Relaxed structures from a DFT study of one Mg atom on free-standing monolayer h-BN with a single B vacancy

They can include metastable forms and reference structures, such as a clean host or a free molecule. Learned potentials proposed many of the starting structures, and made any amorphous part.

A slab (B35MgN36, net moment 1 μB), relaxed in r2SCAN+rVV10:
72
Lattice="14.9964 0 0 -7.4982 12.9873 0 0 0 14" pbc="T T F"
B 1.248 6.492 6.042
N -1.256 7.934 6.044
N 1.244 7.933 5.994
B -0.006 8.656 6.003
B 2.496 8.656 6.029
N -0.007 10.099 5.995
B -1.253 10.823 6.043
B 1.245 10.822 6.029
B 7.503 0.002 6.068
N 7.505 1.446 6.114
B 6.257 2.17 6.13
N 6.255 3.613 6.14
B 5.007 4.335 6.13
N -0.004 5.768 6.102
N 2.503 5.777 6.059
N 5.004 5.778 6.114
B -1.255 6.491 6.099
B 3.753 6.498 6.069
N 3.747 7.936 6.065
B -2.505 8.656 6.099
N -2.505 10.101 6.103
N 2.489 10.096 6.062
N -1.244 12.267 6.059
N 1.247 12.265 6.064
B 5.016 0.005 6.16
N 5.006 1.448 6.17
B 8.758 2.164 6.188
N 3.757 3.613 6.17
N 8.752 3.608 6.205
B -0.002 4.332 6.249
B 2.512 4.342 6.159
B 7.504 4.333 6.175
B 10.002 4.325 6.238
N -2.503 5.771 6.168
N 7.5 5.777 6.205
N 9.997 5.773 6.218
B 6.252 6.504 6.189
B 8.746 6.501 6.239
B 11.244 6.493 6.183
N -3.753 7.936 6.169
B 4.991 8.658 6.207
B 3.732 10.814 6.243
B 2.494 12.982 6.205
N 10.003 1.44 6.273
B 3.755 2.169 6.252
N 1.266 3.632 6.281
N 11.251 3.598 6.312
B 12.493 4.329 6.275
N 6.248 7.944 6.275
N 8.741 7.946 6.314
B 9.995 8.656 6.277
N 4.973 10.082 6.333
B -3.748 10.821 6.251
N -3.72 12.269 6.283
N 3.718 12.255 6.332
B 11.26 2.148 6.41
N -1.256 3.615 6.355
B 7.489 8.679 6.411
N -4.996 10.094 6.358
N 2.515 1.453 6.453
B 1.274 2.212 6.547
B -4.947 12.985 6.548
B -1.255 2.184 6.643
B -6.235 10.81 6.646
N 12.496 1.424 6.664
N 7.481 10.111 6.666
B 6.161 10.804 6.768
B 4.938 12.922 6.767
N 0.038 1.639 6.959
N -6.061 12.203 6.96
N 5.996 12.122 7.253
Mg 0.004 0.003 8.005

A slab (B35MgN36, net moment 1 μB), relaxed in r2SCAN+rVV10:
72
Lattice="14.9964 0 0 -7.4982 12.9873 0 0 0 14" pbc="T T F"
B -1.252 6.497 6.029
B 1.248 6.497 6.034
N -1.253 7.943 5.993
N 1.249 7.943 5.999
B -2.503 8.66 6.04
B -0.002 8.664 6.005
B 2.499 8.66 6.047
N -0.002 10.107 6.047
N -2.501 5.774 6.061
N -0.002 5.782 6.065
N 2.498 5.774 6.071
N 4.995 5.764 6.118
N 7.496 5.763 6.138
N 9.998 5.764 6.109
B 3.746 6.487 6.074
B 6.246 6.483 6.131
B 8.747 6.483 6.126
B 11.247 6.488 6.063
N -3.749 7.931 6.054
N 3.745 7.93 6.064
N -2.504 10.106 6.101
N 2.5 10.105 6.107
B -1.252 10.828 6.101
B 1.248 10.828 6.103
B 7.496 0.002 6.187
N 7.496 1.443 6.222
B 6.24 2.162 6.244
B 8.752 2.162 6.24
N 6.244 3.603 6.209
N 8.749 3.603 6.204
B -2.498 4.335 6.204
B -0.002 4.347 6.247
B 2.495 4.335 6.213
B 4.99 4.32 6.194
B 7.496 4.321 6.175
B 10.003 4.32 6.186
N 6.247 7.927 6.17
N 8.746 7.927 6.165
B 4.993 8.64 6.162
B 10 8.641 6.155
B 7.497 8.651 6.249
B -3.748 10.822 6.249
N -1.252 12.269 6.172
N 1.248 12.269 6.174
B 4.998 0.003 6.281
B 9.994 0.003 6.279
N 4.986 1.444 6.32
N 10.007 1.444 6.314
N -1.256 3.638 6.334
N 1.253 3.639 6.339
N 3.741 3.604 6.282
N 11.252 3.603 6.271
N -4.988 10.074 6.279
N 4.984 10.074 6.284
B 3.744 10.822 6.253
B 3.725 2.161 6.419
B 11.268 2.161 6.41
N 7.497 10.082 6.45
N -3.743 12.267 6.36
N 3.739 12.266 6.358
B -6.221 10.778 6.548
B 6.219 10.778 6.546
B 4.979 12.981 6.643
N 2.481 1.452 6.675
N 12.512 1.452 6.664
B -4.983 12.98 6.651
B -1.224 2.249 6.77
B 1.22 2.249 6.776
N -6.101 12.133 6.964
N 6.097 12.134 6.959
N -0.003 1.733 7.259
Mg 7.495 12.979 8.007

A slab (B35N36, net moment 1 μB), relaxed in r2SCAN+rVV10:
71
Lattice="14.9964 0 0 -7.4982 12.9873 0 0 0 14" pbc="T T F"
B 2.496 0.033 6.937
B 4.997 0.006 6.93
B 7.496 0 6.932
B 9.993 0 6.942
N 5.006 1.447 6.941
N 7.5 1.442 6.934
N 9.997 1.442 6.929
N 12.492 1.446 6.946
B 6.254 2.166 6.943
B 8.749 2.164 6.932
B 11.244 2.166 6.931
N 8.75 3.606 6.935
N 11.247 3.608 6.934
B 7.501 4.327 6.947
B 9.998 4.328 6.935
N -2.5 5.775 6.945
N 9.999 5.769 6.937
B 8.749 6.487 6.942
B 11.245 6.494 6.936
N -3.752 7.938 6.93
N -1.254 7.94 6.942
N 8.748 7.927 6.939
B -2.504 8.661 6.932
B -0.005 8.66 6.946
B 9.992 8.655 6.929
N -5.003 10.1 6.923
N -2.505 10.104 6.926
N -0.006 10.103 6.938
B -3.756 10.826 6.922
B -1.255 10.824 6.93
B 1.244 10.822 6.943
B 8.718 10.807 6.933
N -6.158 12.213 6.881
N -3.751 12.268 6.925
N -1.254 12.267 6.928
N 1.246 12.264 6.937
B 12.492 0.014 6.982
N 2.519 1.461 6.97
B 1.283 2.181 7.018
B 3.764 2.176 6.961
B 13.732 2.162 6.997
N -1.248 3.618 6.976
N 1.259 3.631 6.999
N 3.757 3.615 6.976
N 6.253 3.607 6.953
B -2.502 4.332 6.951
B 0.002 4.338 6.984
B 2.509 4.34 6.985
B 5.005 4.331 6.967
N -0.002 5.78 6.965
N 2.5 5.779 6.975
N 4.999 5.771 6.97
N 7.5 5.767 6.952
B -1.252 6.498 6.951
B 1.248 6.498 6.967
B 3.749 6.493 6.972
B 6.249 6.486 6.963
N 1.245 7.939 6.958
N 3.743 7.932 6.969
N 6.245 7.925 6.968
B 4.993 8.643 6.974
B 7.495 8.638 6.955
B 2.494 8.657 6.961
N 2.492 10.098 6.955
N 4.983 10.08 6.982
N 7.492 10.073 6.961
B 3.742 10.816 6.968
B 6.251 10.784 6.998
N 3.74 12.259 6.961
N 0.019 1.592 7.119
N 6.129 12.173 7.08
